Relaxed point defects in LiSiGa3MgTe2Se6 (P1)

Each is one defect in a periodic cell, named by the atoms that it adds and removes. Nearby atoms may have rearranged, and its site needn't be the most stable one. Unless it was free, the lattice is the bulk crystal's, which may come from another functional.

One Se vacancy (Ga12Li4Mg4Se23Si4Te8, charge +2), loosely relaxed in r2SCAN+rVV10:
55
Lattice="11.8281 0.0038 -0.0017 5.6338 0.0224 10.6947 5.7694 -11.5344 0.0006" pbc="T T T"
Li 11.844 -0.103 0.019
Si 8.898 -8.511 0.111
Li 5.81 -5.916 0.061
Si 3.02 -2.689 0.117
Si 8.939 -2.723 0.135
Si 15.051 -8.968 0.491
Se 10.188 -7.146 1.444
Te 13.467 -4.306 1.437
Te 13.192 -10.107 1.462
Te 7.468 -10.028 1.51
Te 7.516 -4.248 1.526
Se 10.206 -1.375 1.495
Se 4.232 -1.335 1.501
Se 15.961 -7.237 1.551
Ga 11.752 -2.793 2.735
Ga 5.78 -2.734 2.742
Ga 5.821 -8.544 2.863
Ga 11.646 -8.461 2.873
Se 7.194 -1.129 3.906
Se 16.197 -10.061 4.042
Se 10.233 -10.043 4.012
Se 13.164 -7.01 4.044
Se 7.222 -6.945 3.991
Se 10.366 -4.37 3.956
Se 4.405 -4.332 3.96
Se 13.166 -1.247 3.969
Mg 8.757 -2.72 5.16
Mg 8.606 -8.6 5.404
Ga 5.85 -5.57 5.434
Mg 14.624 -2.855 5.374
Ga 17.616 -11.404 5.462
Ga 11.667 -11.332 5.463
Mg 14.65 -8.581 5.523
Ga 11.804 -5.606 5.455
Se 7.129 -3.98 6.808
Se 12.952 -9.922 6.944
Se 13.057 -4.201 6.946
Se 18.903 -9.978 6.956
Te 4.518 -1.354 7.006
Te 10.386 -1.355 6.988
Te 10.297 -7.066 7.078
Te 16.414 -7.051 7.148
Ga 8.958 -5.025 7.805
Ga 20.351 -11.433 8.218
Ga 14.438 -11.343 8.213
Ga 14.554 -5.57 8.264
Se 7.326 -1.462 9.41
Se 13.222 -1.466 9.45
Se 9.952 -9.822 9.479
Se 15.844 -9.822 9.482
Se 13.194 -7.202 9.464
Se 15.913 -3.987 9.499
Se 10.091 -4.019 9.605
Li 11.392 -0.144 10.573
Li 17.254 -5.706 10.653

One Se vacancy (Ga12Li4Mg4Se23Si4Te8, charge -2), relaxed in r2SCAN+rVV10:
55
Lattice="11.8281 0.0038 -0.0017 5.6338 0.0224 10.6947 5.7694 -11.5344 0.0006" pbc="T T T"
Li 5.85 -11.468 0.11
Li 11.701 -11.439 0.112
Si 3.015 -2.781 0.119
Si 8.975 -2.74 0.139
Si 14.792 -8.525 0.155
Li 11.239 -6.304 0.32
Te 7.648 -9.812 1.426
Se 16.107 -7.122 1.427
Te 7.535 -4.3 1.485
Te 13.395 -4.326 1.457
Se 4.291 -1.413 1.459
Se 10.231 -1.37 1.484
Te 13.34 -9.851 1.634
Ga 11.455 -7.917 2.58
Ga 5.825 -8.503 2.704
Ga 11.761 -2.777 2.748
Ga 5.801 -2.803 2.754
Se 10.363 -9.999 3.926
Se 13.198 -1.212 3.932
Se 16.242 -10.044 3.979
Se 7.2 -6.985 4.02
Se 4.403 -4.356 3.978
Se 10.393 -4.359 3.975
Se 7.227 -1.287 3.979
Se 13.286 -6.902 4.19
Mg 8.684 -8.688 5.306
Mg 8.734 -2.899 5.326
Ga 11.636 -11.359 5.397
Ga 17.618 -11.387 5.432
Mg 14.622 -2.847 5.35
Mg 14.602 -8.63 5.462
Ga 5.839 -5.614 5.475
Ga 11.845 -5.587 5.51
Se 12.996 -10.049 6.909
Se 18.931 -9.986 6.913
Se 7.139 -4.173 6.918
Te 10.278 -7.088 6.975
Se 13.037 -4.068 6.975
Te 4.489 -1.372 7.017
Te 10.415 -1.389 6.964
Te 16.3 -7.079 7.092
Ga 14.469 -5.56 8.217
Ga 14.48 -11.406 8.255
Ga 20.403 -11.36 8.27
Ga 8.555 -5.621 8.257
Se 13.092 -7.238 9.226
Se 15.849 -9.878 9.449
Se 9.958 -9.817 9.523
Se 19.042 -7.201 9.54
Se 9.977 -4.069 9.487
Se 7.309 -1.469 9.48
Se 13.256 -1.416 9.519
Se 15.916 -4.179 9.642
Li 11.49 -5.831 10.586
Si 14.757 -8.133 10.678

One Se vacancy (Ga12Li4Mg4Se23Si4Te8, charge +1, atomic moments summing to 0.5 μB), relaxed in r2SCAN+rVV10:
55
Lattice="11.8281 0.0038 -0.0017 5.6338 0.0224 10.6947 5.7694 -11.5344 0.0006" pbc="T T T"
Li 5.813 -5.896 0.042
Li 5.866 -0.064 0.021
Li 11.806 -0.039 0.041
Si 8.914 -8.521 0.107
Si 3.013 -2.678 0.127
Si 8.931 -2.727 0.134
Si 14.785 -8.576 0.173
Se 10.215 -7.161 1.425
Te 13.467 -4.308 1.445
Te 7.484 -10.017 1.521
Se 16.029 -7.168 1.502
Te 7.517 -4.264 1.526
Se 10.202 -1.386 1.497
Se 4.249 -1.344 1.508
Te 13.361 -10.103 1.561
Ga 11.735 -2.808 2.739
Ga 5.77 -8.516 2.78
Ga 11.674 -8.547 2.802
Ga 5.78 -2.758 2.754
Se 7.193 -1.164 3.93
Se 10.232 -10.053 4.03
Se 16.201 -10.072 4.006
Se 7.22 -6.977 3.991
Se 13.129 -7.031 4.032
Se 10.35 -4.38 3.973
Se 4.405 -4.341 3.984
Se 13.154 -1.264 3.971
Mg 8.745 -2.746 5.204
Ga 17.608 -11.39 5.448
Mg 8.604 -8.615 5.42
Ga 5.861 -5.6 5.431
Mg 14.623 -2.854 5.383
Ga 11.657 -11.352 5.472
Mg 14.643 -8.599 5.465
Ga 11.792 -5.635 5.46
Se 7.119 -4.022 6.846
Se 12.974 -9.941 6.931
Se 13.055 -4.215 6.943
Se 18.895 -9.992 6.955
Te 4.497 -1.355 7.022
Te 10.39 -1.354 6.985
Te 10.304 -7.091 7.109
Te 16.394 -7.07 7.132
Ga 8.947 -5.071 7.846
Ga 14.451 -11.349 8.227
Ga 20.374 -11.389 8.267
Ga 14.555 -5.582 8.263
Se 7.311 -1.438 9.439
Se 15.867 -9.842 9.495
Se 21.756 -9.836 9.513
Se 13.203 -7.217 9.461
Se 15.913 -4.011 9.515
Se 13.216 -1.462 9.461
Se 10.088 -3.991 9.6
Li 17.319 -5.772 10.605

One Te vacancy (Ga12Li4Mg4Se24Si4Te7, charge +2), relaxed in r2SCAN+rVV10:
55
Lattice="11.8281 0.0038 -0.0017 5.6338 0.0224 10.6947 5.7694 -11.5344 0.0006" pbc="T T T"
Li 5.908 -0.057 0.002
Si 14.846 -8.484 0.06
Li 5.855 -5.787 0.1
Si 8.971 -2.686 0.085
Si 8.864 -8.481 0.161
Si 3.087 -2.673 0.19
Te 13.441 -10.03 1.434
Se 15.97 -7.061 1.45
Se 10.218 -1.313 1.439
Se 10.125 -7.119 1.517
Te 7.574 -4.202 1.52
Te 13.445 -4.25 1.476
Se 4.335 -1.341 1.539
Te 7.424 -9.973 1.63
Ga 11.699 -8.55 2.665
Ga 11.728 -2.711 2.689
Ga 17.44 -8.437 2.766
Ga 5.863 -2.736 2.832
Se 10.457 -10.158 3.948
Se 10.384 -4.389 3.943
Se 16.143 -10.109 3.978
Se 13.179 -7.124 4
Se 7.113 -6.949 3.971
Se 4.407 -4.293 4.017
Se 7.363 -1.253 4.026
Se 13.146 -1.266 4.025
Mg 8.252 -9.163 4.635
Ga 12.174 -5.365 5.133
Mg 8.83 -2.856 5.413
Ga 11.8 -11.421 5.506
Ga 17.555 -11.395 5.472
Mg 14.601 -8.706 5.489
Ga 5.772 -5.629 5.49
Mg 14.668 -2.795 5.459
Se 18.955 -9.935 6.803
Se 7.132 -4.16 6.893
Se 12.958 -9.943 7.009
Se 13.006 -4.215 6.996
Te 16.259 -7.136 7.084
Te 4.565 -1.34 7.065
Te 10.423 -1.32 7.095
Ga 20.442 -11.287 8.182
Ga 14.454 -11.326 8.302
Ga 14.54 -5.625 8.303
Ga 8.191 -5.246 8.684
Se 19.069 -7.289 9.317
Se 10.014 -9.676 9.381
Se 13.292 -1.388 9.4
Se 13.125 -7.215 9.492
Se 15.927 -4.051 9.507
Se 10.024 -4.035 9.545
Se 7.352 -1.422 9.53
Se 15.841 -9.801 9.587
Li 23.192 -11.462 10.67
Li 17.319 -5.848 10.667

One Te vacancy (Ga12Li4Mg4Se24Si4Te7, charge -2), relaxed in r2SCAN+rVV10:
55
Lattice="11.8281 0.0038 -0.0017 5.6338 0.0224 10.6947 5.7694 -11.5344 0.0006" pbc="T T T"
Li 5.804 -5.858 0.017
Li 11.659 -5.865 0.047
Si 14.803 -8.421 0.125
Si 3.013 -2.688 0.148
Si 9.027 -2.686 0.116
Si 8.696 -8.828 0.16
Li 6.201 -10.996 0.519
Se 10.061 -7.26 1.411
Se 10.281 -1.294 1.436
Te 13.383 -9.995 1.495
Se 16.051 -7.162 1.493
Te 7.58 -4.228 1.487
Te 13.432 -4.233 1.531
Se 4.331 -1.336 1.454
Ga 5.908 -9.007 2.413
Ga 11.613 -8.503 2.715
Ga 5.863 -2.723 2.739
Ga 11.728 -2.698 2.767
Se 7.111 -7.125 3.871
Se 4.462 -4.287 3.941
Se 10.234 -10.075 3.977
Se 13.059 -7.023 4.015
Se 10.341 -4.302 3.96
Se 7.267 -1.194 3.989
Se 13.143 -1.138 3.973
Se 16.039 -10.147 4.137
Mg 8.596 -8.572 5.338
Ga 5.88 -5.696 5.337
Mg 14.634 -2.808 5.296
Mg 8.724 -2.84 5.365
Ga 11.661 -11.363 5.455
Ga 17.512 -11.36 5.512
Mg 14.511 -8.638 5.456
Ga 11.752 -5.587 5.452
Se 18.949 -9.987 6.938
Se 7.131 -4.22 6.856
Se 13.087 -4.158 6.875
Se 12.929 -9.996 6.991
Te 10.316 -7.086 7.014
Te 16.248 -7.067 6.983
Te 4.511 -1.376 7.001
Te 10.414 -1.435 7.078
Ga 8.574 -5.576 8.237
Ga 14.524 -11.348 8.268
Ga 20.465 -11.325 8.271
Ga 14.525 -5.58 8.266
Se 15.935 -9.772 9.362
Se 19.044 -7.207 9.419
Se 13.211 -7.178 9.482
Se 9.946 -4.036 9.54
Se 15.962 -4.027 9.509
Se 13.302 -1.41 9.46
Se 9.99 -9.798 9.601
Se 7.308 -1.242 9.655
Li 17.297 -11.468 10.628

One Te vacancy (Ga12Li4Mg4Se24Si4Te7, charge +1, atomic moments summing to 0.6 μB), relaxed in r2SCAN+rVV10:
55
Lattice="11.8281 0.0038 -0.0017 5.6338 0.0224 10.6947 5.7694 -11.5344 0.0006" pbc="T T T"
Si 14.788 -8.511 0.032
Li 11.751 -5.901 0.008
Li 5.934 -0.053 0.01
Si 8.876 -8.498 0.146
Li 5.808 -5.76 0.067
Si 8.97 -2.695 0.089
Si 3.169 -2.666 0.2
Se 15.962 -7.1 1.415
Se 10.232 -1.321 1.434
Te 13.458 -10.077 1.484
Se 10.135 -7.148 1.513
Te 7.573 -4.208 1.526
Te 13.491 -4.229 1.515
Te 7.43 -9.988 1.616
Se 4.346 -1.284 1.566
Ga 11.704 -8.585 2.662
Ga 17.43 -8.45 2.735
Ga 11.75 -2.713 2.685
Ga 5.864 -2.707 2.82
Se 7.092 -6.967 3.937
Se 10.408 -4.395 3.914
Se 4.391 -4.288 3.948
Se 10.443 -10.135 4.002
Se 16.154 -10.115 3.986
Se 13.184 -7.145 3.997
Se 13.147 -1.252 4.031
Se 7.364 -1.218 4.006
Mg 8.216 -9.159 4.644
Ga 12.206 -5.353 5.107
Ga 5.798 -5.568 5.444
Mg 8.821 -2.87 5.356
Mg 14.689 -2.8 5.425
Ga 11.8 -11.432 5.52
Ga 17.552 -11.399 5.49
Mg 14.618 -8.701 5.497
Se 18.947 -9.94 6.821
Se 7.156 -4.142 6.762
Se 12.982 -9.962 7.016
Te 16.288 -7.106 7.04
Se 13.037 -4.212 6.98
Te 4.578 -1.373 7.071
Te 10.419 -1.354 7.075
Ga 20.456 -11.304 8.17
Ga 14.471 -11.357 8.309
Ga 14.572 -5.63 8.292
Ga 7.746 -4.933 9.03
Se 19.046 -7.344 9.344
Se 10.006 -9.725 9.401
Se 13.296 -1.406 9.39
Se 13.145 -7.202 9.498
Se 15.941 -4.074 9.545
Se 9.997 -4.025 9.536
Se 15.862 -9.803 9.562
Se 7.377 -1.436 9.55
Li 11.379 -11.491 10.661

One Te vacancy (Ga12Li4Mg4Se24Si4Te7, charge -1, atomic moments summing to 0.6 μB), relaxed in r2SCAN+rVV10:
55
Lattice="11.8281 0.0038 -0.0017 5.6338 0.0224 10.6947 5.7694 -11.5344 0.0006" pbc="T T T"
Si 14.826 -8.455 0.139
Li 11.66 -5.875 0.063
Si 2.998 -2.673 0.117
Si 9.015 -2.721 0.101
Si 8.585 -8.658 0.279
Li 6.091 -11.124 0.492
Te 13.374 -9.999 1.514
Se 10.019 -7.211 1.491
Se 16.111 -7.156 1.481
Te 7.562 -4.236 1.483
Te 13.445 -4.24 1.5
Se 4.322 -1.359 1.454
Se 10.263 -1.349 1.452
Ga 6.076 -8.73 2.402
Ga 11.585 -8.524 2.735
Ga 5.841 -2.752 2.747
Ga 11.743 -2.732 2.778
Se 16.284 -10.084 3.935
Se 7.226 -7.039 3.922
Se 10.201 -10.107 3.961
Se 13.046 -7.015 3.967
Se 4.443 -4.33 3.951
Se 10.344 -4.3 3.995
Se 7.255 -1.219 3.984
Se 13.197 -1.186 3.967
Mg 14.588 -8.668 5.258
Mg 14.655 -2.846 5.344
Ga 11.657 -11.375 5.434
Mg 8.632 -8.599 5.387
Ga 5.848 -5.706 5.381
Mg 8.709 -2.844 5.392
Ga 17.598 -11.351 5.458
Ga 11.756 -5.611 5.458
Se 12.985 -9.95 6.868
Se 7.11 -4.242 6.878
Se 13.087 -4.201 6.901
Se 18.945 -9.986 6.969
Te 16.228 -7.159 6.976
Te 10.333 -7.103 7.04
Te 4.532 -1.37 7.02
Te 10.397 -1.321 7.041
Ga 8.581 -5.587 8.238
Ga 20.46 -11.352 8.286
Ga 14.459 -11.298 8.269
Ga 14.519 -5.639 8.265
Se 13.111 -7.178 9.497
Se 19.074 -7.216 9.462
Se 15.948 -4.079 9.498
Se 9.938 -3.986 9.479
Se 13.288 -1.431 9.458
Se 10.003 -9.82 9.609
Se 15.76 -9.756 9.565
Se 7.264 -1.248 9.616
Li 17.284 -11.493 10.644
Li 11.399 -5.718 10.679

One Mg vacancy (Ga12Li4Mg3Se24Si4Te8, charge -1, atomic moments summing to 0.6 μB), relaxed in r2SCAN+rVV10:
55
Lattice="11.8281 0.0038 -0.0017 5.6338 0.0224 10.6947 5.7694 -11.5344 0.0006" pbc="T T T"
Li 17.593 -11.519 0.014
Li 5.833 -5.802 0.021
Li 11.745 -5.805 0.015
Li 5.933 -0.004 0
Si 8.882 -8.513 0.108
Si 14.859 -8.477 0.144
Si 3.065 -2.751 0.086
Si 8.968 -2.731 0.124
Se 10.161 -7.159 1.443
Se 4.318 -1.376 1.433
Te 7.481 -9.999 1.544
Te 13.425 -10.011 1.522
Se 16.112 -7.113 1.513
Te 7.537 -4.268 1.528
Te 13.462 -4.247 1.504
Se 10.241 -1.373 1.469
Ga 11.637 -8.584 2.8
Ga 5.801 -2.754 2.776
Ga 11.769 -2.73 2.801
Ga 5.867 -8.43 2.873
Se 16.268 -10.039 4.008
Se 13.092 -7.005 3.984
Se 4.387 -4.291 4.016
Se 10.349 -4.312 3.978
Se 7.242 -1.247 3.992
Se 13.192 -1.22 4.04
Se 10.228 -10.014 4.053
Se 7.3 -6.875 4.06
Ga 11.637 -11.343 5.397
Mg 14.577 -8.623 5.364
Mg 8.704 -2.859 5.381
Ga 17.672 -11.306 5.533
Ga 11.691 -5.715 5.469
Ga 5.855 -5.572 5.455
Mg 14.582 -2.861 5.463
Te 9.862 -7.243 6.565
Se 12.988 -9.969 6.9
Se 18.924 -9.9 6.95
Te 16.277 -7.108 7.017
Se 12.97 -4.287 6.966
Se 7.11 -4.15 6.968
Te 4.5 -1.325 7.029
Te 10.414 -1.343 6.989
Ga 14.476 -11.35 8.214
Ga 20.359 -11.285 8.202
Ga 8.626 -5.611 8.201
Ga 14.533 -5.621 8.247
Se 13.148 -7.226 9.443
Se 9.98 -9.756 9.477
Se 15.855 -9.81 9.495
Se 19.121 -7.191 9.506
Se 10.037 -4.075 9.472
Se 15.914 -4.069 9.518
Se 7.348 -1.425 9.464
Se 13.278 -1.431 9.466

One Ga vacancy (Ga11Li4Mg4Se24Si4Te8, charge -3), relaxed in r2SCAN+rVV10:
55
Lattice="11.8281 0.0038 -0.0017 5.6338 0.0224 10.6947 5.7694 -11.5344 0.0006" pbc="T T T"
Li 5.827 -5.807 0.033
Si 8.871 -8.539 0.109
Si 14.907 -8.442 0.073
Li 11.753 -5.792 0.086
Si 8.873 -2.777 0.092
Si 3.069 -2.709 0.095
Te 13.381 -9.965 1.426
Se 4.353 -1.369 1.44
Se 10.223 -1.438 1.441
Te 7.404 -10.04 1.479
Se 10.128 -7.175 1.466
Se 16.036 -7.028 1.548
Te 13.49 -4.211 1.528
Te 7.549 -4.345 1.602
Ga 5.73 -8.477 2.741
Ga 11.674 -8.561 2.763
Ga 5.824 -2.792 2.772
Ga 11.775 -2.689 2.788
Se 16.157 -10.1 3.873
Se 7.256 -1.22 3.935
Se 10.291 -10.074 4.01
Se 7.193 -7.024 4.03
Se 13.087 -6.993 3.994
Se 10.385 -4.304 3.985
Se 4.396 -4.263 4.087
Se 13.178 -1.214 4.066
Mg 14.593 -8.642 5.314
Mg 8.712 -2.826 5.328
Ga 11.63 -11.499 5.511
Ga 17.636 -11.202 5.476
Mg 8.575 -8.749 5.478
Ga 5.844 -5.619 5.472
Ga 11.773 -5.594 5.48
Mg 14.728 -2.679 5.587
Se 13.03 -9.982 6.852
Se 7.156 -4.176 6.908
Te 10.412 -1.317 6.944
Se 18.838 -9.944 6.975
Te 10.342 -7.114 7.008
Te 16.262 -7.149 7.022
Se 13.078 -4.197 6.956
Te 4.369 -1.072 7.18
Ga 14.461 -11.37 8.2
Ga 8.636 -5.567 8.233
Ga 14.56 -5.607 8.25
Se 13.17 -7.241 9.443
Se 13.378 -1.49 9.432
Se 15.844 -9.861 9.525
Se 9.874 -9.688 9.453
Se 19.105 -7.096 9.506
Se 10.043 -4.023 9.49
Se 7.323 -1.439 9.45
Se 15.932 -4.131 9.577
Li 23.003 -11.481 10.531
Li 11.678 -0.121 10.587

One Ga vacancy (Ga11Li4Mg4Se24Si4Te8, charge -2, atomic moments summing to 0.6 μB), relaxed in r2SCAN+rVV10:
55
Lattice="11.8281 0.0038 -0.0017 5.6338 0.0224 10.6947 5.7694 -11.5344 0.0006" pbc="T T T"
Li 11.756 -5.781 0.036
Si 8.886 -8.521 0.107
Si 14.922 -8.441 0.086
Li 5.818 -5.801 0.051
Si 8.861 -2.774 0.096
Si 3.045 -2.713 0.082
Se 4.319 -1.361 1.431
Se 10.192 -1.425 1.447
Te 7.438 -10.023 1.499
Te 13.426 -9.971 1.457
Se 10.147 -7.15 1.45
Te 13.481 -4.235 1.503
Se 16.026 -7.027 1.574
Te 7.543 -4.33 1.619
Ga 5.739 -8.474 2.738
Ga 11.705 -8.532 2.731
Ga 11.736 -2.735 2.739
Ga 5.801 -2.774 2.757
Se 16.22 -10.087 3.958
Se 10.291 -10.047 3.954
Se 7.182 -7.018 4.047
Se 13.099 -6.986 3.993
Se 10.368 -4.316 3.987
Se 13.169 -1.266 3.986
Se 7.187 -1.23 4.018
Se 4.395 -4.256 4.084
Mg 14.557 -8.654 5.329
Mg 8.725 -2.828 5.344
Mg 8.641 -8.672 5.41
Ga 11.566 -11.429 5.507
Ga 17.699 -11.299 5.456
Ga 5.838 -5.602 5.478
Ga 11.771 -5.599 5.472
Mg 14.653 -2.747 5.522
Se 19.229 -10.259 6.924
Se 12.99 -9.987 6.89
Se 7.146 -4.165 6.917
Te 16.265 -7.158 7.002
Te 10.341 -7.1 7.014
Se 13.073 -4.218 6.964
Te 10.434 -1.311 6.967
Te 15.918 -0.9 7.155
Ga 14.47 -11.358 8.214
Ga 8.618 -5.574 8.248
Ga 14.57 -5.614 8.265
Se 7.309 -1.413 9.444
Se 15.861 -9.846 9.521
Se 9.966 -9.652 9.497
Se 13.173 -7.225 9.452
Se 19.1 -7.142 9.489
Se 15.934 -4.082 9.535
Se 10.026 -4.024 9.488
Se 13.299 -1.528 9.452
Li 23.033 -11.466 10.606
Li 11.666 -0.09 10.634

One Si vacancy (Ga12Li4Mg4Se24Si3Te8, charge -4), relaxed in r2SCAN+rVV10:
55
Lattice="11.8281 0.0038 -0.0017 5.6338 0.0224 10.6947 5.7694 -11.5344 0.0006" pbc="T T T"
Si 14.847 -8.528 0.057
Si 3.029 -2.82 0.101
Si 8.951 -2.642 0.08
Li 5.993 -11.396 0.28
Se 15.957 -7.112 1.442
Te 13.356 -4.351 1.406
Te 7.557 -4.238 1.449
Se 4.339 -1.45 1.421
Te 13.494 -10.028 1.497
Se 10.238 -1.329 1.454
Se 10.328 -7.12 1.726
Te 7.496 -9.704 1.785
Ga 11.711 -2.798 2.706
Ga 17.382 -8.54 2.824
Ga 11.919 -8.35 2.772
Ga 5.843 -2.786 2.768
Se 10.623 -10.162 3.887
Se 13.101 -1.222 3.901
Se 6.898 -6.824 3.959
Se 10.363 -4.341 3.963
Se 4.351 -4.243 4.005
Se 7.332 -1.331 4.017
Se 16 -10 4.232
Se 13.363 -7.007 4.241
Mg 8.55 -8.751 4.449
Mg 14.541 -2.775 5.335
Ga 17.56 -11.373 5.448
Mg 8.798 -2.915 5.403
Ga 11.813 -11.43 5.502
Ga 11.787 -5.647 5.452
Ga 5.724 -5.522 5.562
Mg 14.558 -8.592 5.873
Se 19.104 -9.932 6.616
Te 10.109 -7.23 6.623
Se 12.98 -4.095 6.86
Se 7.16 -4.147 6.967
Te 4.5 -1.393 6.979
Te 10.431 -1.381 7.015
Se 12.952 -10.103 7.129
Te 16.262 -6.931 7.27
Ga 20.466 -11.259 8.141
Ga 8.633 -5.702 8.132
Ga 14.257 -5.543 8.349
Ga 14.674 -11.305 8.44
Se 12.983 -7.141 9.317
Se 19.103 -7.297 9.376
Se 13.279 -1.292 9.424
Se 10.06 -9.801 9.478
Se 9.99 -4.154 9.482
Se 15.835 -4.023 9.511
Se 7.373 -1.418 9.542
Se 15.865 -9.775 9.604
Li 17.158 -6.008 10.625
Li 17.268 -11.405 10.668
Li 11.475 -5.866 10.676

One Si vacancy (Ga12Li4Mg4Se24Si3Te8, charge -3, atomic moments summing to 0.6 μB), loosely relaxed in r2SCAN+rVV10:
55
Lattice="11.8281 0.0038 -0.0017 5.6338 0.0224 10.6947 5.7694 -11.5344 0.0006" pbc="T T T"
Si 14.841 -8.526 0.026
Li 5.815 -5.81 0.039
Li 5.861 -11.494 0.078
Li 11.557 -5.919 0.12
Si 3.04 -2.839 0.075
Si 8.954 -2.683 0.123
Te 13.474 -10.065 1.433
Se 15.987 -7.166 1.431
Se 4.339 -1.485 1.415
Te 7.574 -4.263 1.523
Te 13.402 -4.311 1.48
Se 10.245 -1.332 1.462
Te 7.561 -9.964 1.567
Se 10.268 -7.177 1.846
Ga 17.471 -8.637 2.685
Ga 11.774 -2.713 2.746
Ga 11.955 -8.465 2.795
Ga 5.838 -2.809 2.808
Se 10.55 -10.174 3.895
Se 6.845 -6.883 3.887
Mg 9.077 -8.051 3.998
Se 4.345 -4.273 4.039
Se 10.425 -4.253 4.019
Se 7.295 -1.303 4.041
Se 13.165 -1.143 3.959
Se 16.097 -10.083 4.114
Se 13.352 -6.998 4.167
Mg 8.79 -2.857 5.439
Mg 14.59 -2.756 5.372
Ga 11.764 -11.41 5.534
Ga 17.614 -11.32 5.529
Ga 11.839 -5.619 5.472
Ga 17.525 -5.605 5.56
Mg 14.611 -8.634 5.673
Te 10.151 -7.22 6.603
Se 19.05 -9.899 6.767
Se 7.146 -4.211 6.913
Se 13.034 -4.103 6.893
Te 4.504 -1.38 7.044
Se 12.978 -10.031 7.064
Te 10.422 -1.307 7.086
Te 16.22 -7.044 7.26
Ga 8.634 -5.706 8.117
Ga 20.383 -11.285 8.168
Ga 14.268 -5.594 8.392
Ga 14.549 -11.31 8.458
Se 10.021 -9.798 9.431
Se 19.084 -7.242 9.416
Se 12.891 -7.118 9.366
Se 10 -4.161 9.455
Se 7.326 -1.52 9.475
Se 13.263 -1.36 9.468
Se 15.844 -4.074 9.552
Se 15.479 -9.777 9.915
Li 17.189 -11.408 10.638

One interstitial Se atom (Ga12Li4Mg4Se25Si4Te8, charge -2), relaxed in r2SCAN+rVV10:
57
Lattice="11.8281 0.0038 -0.0017 5.6338 0.0224 10.6947 5.7694 -11.5344 0.0006" pbc="T T T"
Si 14.916 -8.494 0.003
Si 8.917 -8.451 0.115
Si 3.109 -2.751 0.128
Si 8.762 -2.78 0.107
Li 11.839 -0.033 0.118
Li 11.633 -11.493 0.221
Se 10.166 -6.894 1.258
Se 16.132 -7.126 1.403
Te 13.349 -4.235 1.35
Se 10.066 -1.415 1.38
Te 13.4 -9.783 1.473
Se 4.279 -1.417 1.548
Te 7.415 -4.284 1.572
Te 7.602 -9.975 1.66
Ga 11.986 -7.863 2.516
Ga 11.488 -2.874 2.667
Ga 17.554 -8.514 2.815
Ga 5.812 -2.729 2.908
Se 13.467 -6.452 3.878
Se 12.844 -1.403 3.934
Se 16.074 -10.046 3.987
Se 10.197 -4.455 3.954
Se 7.19 -7.135 4.136
Se 4.413 -4.251 4.127
Se 7.288 -1.256 4.117
Se 11.326 -9.186 4.278
Se 3.723 -0.151 4.616
Mg 8.846 -9.151 5.141
Mg 13.968 -8.719 5.099
Ga 17.488 -11.389 5.432
Ga 11.826 -5.535 5.392
Mg 8.684 -2.94 5.42
Ga 5.775 -5.708 5.517
Mg 14.756 -2.5 5.492
Ga 5.788 -0.23 5.768
Se 18.894 -10.052 6.919
Te 16.025 -7.231 6.909
Te 10.351 -7.125 6.857
Se 13.027 -4.083 6.909
Se 12.931 -10.125 7.017
Se 7.094 -4.268 6.982
Te 10.371 -1.371 7.031
Te 16.465 -1.664 7.667
Ga 14.358 -5.667 8.142
Ga 8.742 -5.605 8.158
Ga 20.37 -11.481 8.254
Ga 14.517 -11.333 8.312
Se 19.203 -7.248 9.312
Se 13.07 -7.335 9.424
Se 9.996 -9.893 9.47
Se 10.054 -4.056 9.503
Se 13.075 -1.401 9.534
Se 15.919 -9.79 9.573
Se 15.652 -4.225 9.585
Se 7.429 -1.378 9.575
Li 17.454 -5.775 10.384
Li 11.486 -5.787 10.652

One interstitial Se atom (Ga12Li4Mg4Se25Si4Te8, charge -1, atomic moments summing to 0.6 μB), loosely relaxed in r2SCAN+rVV10:
57
Lattice="11.8281 0.0038 -0.0017 5.6338 0.0224 10.6947 5.7694 -11.5344 0.0006" pbc="T T T"
Si 14.907 -8.523 0.019
Li 11.63 -11.523 0.134
Si 8.907 -8.457 0.077
Si 8.81 -2.797 0.129
Si 3.068 -2.731 0.136
Li 11.847 -0.012 0.157
Se 10.169 -6.91 1.213
Se 16.118 -7.149 1.409
Te 13.394 -4.249 1.425
Se 10.104 -1.43 1.423
Te 13.407 -9.882 1.464
Se 4.28 -1.391 1.521
Te 7.616 -9.977 1.629
Te 7.436 -4.309 1.563
Ga 11.932 -7.99 2.42
Ga 11.557 -2.867 2.715
Ga 5.759 -8.526 2.794
Ga 5.799 -2.754 2.846
Se 13.381 -6.621 3.889
Se 16.135 -10.08 3.971
Se 10.226 -4.45 3.956
Se 12.938 -1.352 3.966
Se 7.181 -7.091 4.116
Se 4.393 -4.287 4.064
Se 7.251 -1.268 4.085
Se 11.148 -9.118 4.281
Se 9.582 -11.387 4.544
Mg 14.22 -8.714 5.199
Mg 8.74 -8.928 5.324
Ga 11.798 -5.576 5.41
Mg 8.682 -2.938 5.396
Mg 14.718 -2.613 5.429
Ga 17.514 -11.394 5.474
Ga 5.774 -5.676 5.504
Ga 5.82 -0.225 5.758
Te 16.088 -7.212 6.944
Se 13.032 -4.122 6.892
Se 12.928 -10.109 6.973
Se 18.852 -10.047 6.995
Te 10.34 -7.087 6.97
Se 7.081 -4.238 6.974
Te 10.363 -1.389 7.03
Te 16.388 -1.678 7.524
Ga 14.384 -5.66 8.161
Ga 8.684 -5.568 8.208
Ga 20.353 -11.481 8.28
Ga 14.481 -11.358 8.298
Se 13.07 -7.321 9.401
Se 19.183 -7.256 9.35
Se 9.997 -9.911 9.47
Se 15.891 -9.808 9.532
Se 10.024 -4.033 9.522
Se 13.108 -1.45 9.534
Se 15.706 -4.204 9.573
Se 7.361 -1.395 9.555
Li 17.485 -5.737 10.432
Li 11.466 -5.789 10.644
